Relaxed structures from a DFT study of a free-standing 1.74 nm thick (111) film of CoSi2 (Fm-3m); 17 atomic layers, both faces Si-terminated and cut 1.53 Å above the next Si layer

They can include metastable forms, forms that only their symmetry keeps from distorting, and reference structures, such as a clean host or a free molecule. Many lattices were held, and may come from another functional.

A film (5 Co and 12 Si atoms), relaxed in PBEsol:
17
Lattice="3.757 0 0 1.8785 3.2536 0 0 0 31.9" pbc="T T F"
Si 1.878 1.085 7.474
Si 3.757 2.169 8.922
Co 1.878 1.085 9.768
Si 0 0 10.6
Si 1.878 1.085 12.075
Co 0 0 12.897
Si 3.757 2.169 13.647
Si 0 0 15.191
Co 3.757 2.169 15.95
Si 1.878 1.085 16.709
Si 3.757 2.169 18.253
Co 1.878 1.085 19.003
Si 0 0 19.825
Si 1.878 1.085 21.3
Co 0 0 22.132
Si 3.757 2.169 22.978
Si 0 0 24.426

A film (5 Co and 12 Si atoms), relaxed in r2SCAN:
17
Lattice="3.757 0 0 1.8785 3.2536 0 0 0 31.9" pbc="T T F"
Si 1.878 1.085 7.481
Si 3.757 2.169 8.909
Co 1.878 1.085 9.765
Si 0 0 10.605
Si 1.878 1.085 12.073
Co 0 0 12.895
Si 3.757 2.169 13.643
Si 0 0 15.187
Co 3.757 2.169 15.95
Si 1.878 1.085 16.713
Si 3.757 2.169 18.257
Co 1.878 1.085 19.005
Si 0 0 19.827
Si 1.878 1.085 21.295
Co 0 0 22.135
Si 3.757 2.169 22.991
Si 0 0 24.419
